Relaxed crystal structures

PdPtSe3 (P2/c), relaxed in r2SCAN+rVV10:
{"group": "P2/n", "cell": {"a": 5.801, "b": 6.217, "c": 6.51, "beta": 88.63}, "sites": [["Pd", "2a", 0, 0, 0], ["Pt", "2d", 0.5, 0, 0], ["Se", "2e", 0.25, 0.2021, 0.25], ["Se", "4g", 0.0394, 0.2904, 0.7476]]}

PbPtSe3 (Pnma), relaxed in r2SCAN+rVV10:
{"group": "Pnma", "cell": {"a": 8.353, "b": 3.869, "c": 14.51}, "sites": [["Pt", "4c", 0.1659, 0.25, 0.0523], ["Pb", "4c", 0.5461, 0.75, 0.1743], ["Se", "4c", -0.0141, 0.75, 0.097], ["Se", "4c", 0.3402, 0.75, 0.0029], ["Se", "4c", 0.2944, 0.25, 0.2089]]}

PtSnSe3 (Pnma), relaxed in r2SCAN+rVV10:
{"group": "Pnma", "cell": {"a": 8.837, "b": 3.831, "c": 13.835}, "sites": [["Pt", "4c", 0.1618, 0.25, 0.0517], ["Sn", "4c", 0.5038, 0.75, 0.1696], ["Se", "4c", -0.008, 0.75, 0.1015], ["Se", "4c", 0.3268, 0.75, -0.0032], ["Se", "4c", 0.2938, 0.25, 0.2127]]}

PbPtSe3 (Pnma), relaxed in vdW-DF-cx:
{"group": "Pnma", "cell": {"a": 8.183, "b": 3.882, "c": 14.424}, "sites": [["Pt", "4c", 0.1692, 0.25, 0.053], ["Pb", "4c", 0.5683, 0.75, 0.176], ["Se", "4c", -0.0146, 0.75, 0.0979], ["Se", "4c", 0.3473, 0.75, 0.0031], ["Se", "4c", 0.302, 0.25, 0.2104]]}

BiIrSe3 (Pnma), relaxed in r2SCAN+rVV10:
{"group": "Pnma", "cell": {"a": 8.99, "b": 3.865, "c": 13.235}, "sites": [["Ir", "4c", 0.168, 0.25, 0.0458], ["Bi", "4c", 0.5134, 0.75, 0.1712], ["Se", "4c", 0.0078, 0.75, 0.1], ["Se", "4c", 0.3296, 0.75, -0.0078], ["Se", "4c", 0.2987, 0.25, 0.2093]]}

PbPtSe3 (P21/m), relaxed in r2SCAN+rVV10:
{"group": "P2_1/m", "cell": {"a": 6.977, "b": 3.853, "c": 9.043, "beta": 92.09}, "sites": [["Pt", "2e", 0.0819, 0.25, 0.1761], ["Pb", "2e", 0.4198, 0.25, 0.793], ["Se", "2e", 0.038, 0.25, 0.6662], ["Se", "2e", 0.3739, 0.25, 0.3571], ["Se", "2e", 0.8073, 0.25, 0.9833]]}

PbPtSe3 (R-3), relaxed in r2SCAN+rVV10:
{"group": "R-3", "cell": {"a": 6.638, "c": 20.289}, "sites": [["Pb", "6c", 0, 0, 0.3721], ["Pt", "6c", 0, 0, 0.1671], ["Se", "18f", 0.3339, 0.0591, 0.2382]]}

PbPtSe3 (Cmcm), relaxed in r2SCAN+rVV10:
{"group": "Cmcm", "cell": {"a": 3.851, "b": 12.254, "c": 9.766}, "sites": [["Pt", "4a", 0, 0, 0], ["Pb", "4c", 0, 0.2615, 0.25], ["Se", "4c", 0, 0.9353, 0.25], ["Se", "8f", 0, 0.6304, 0.0339]]}
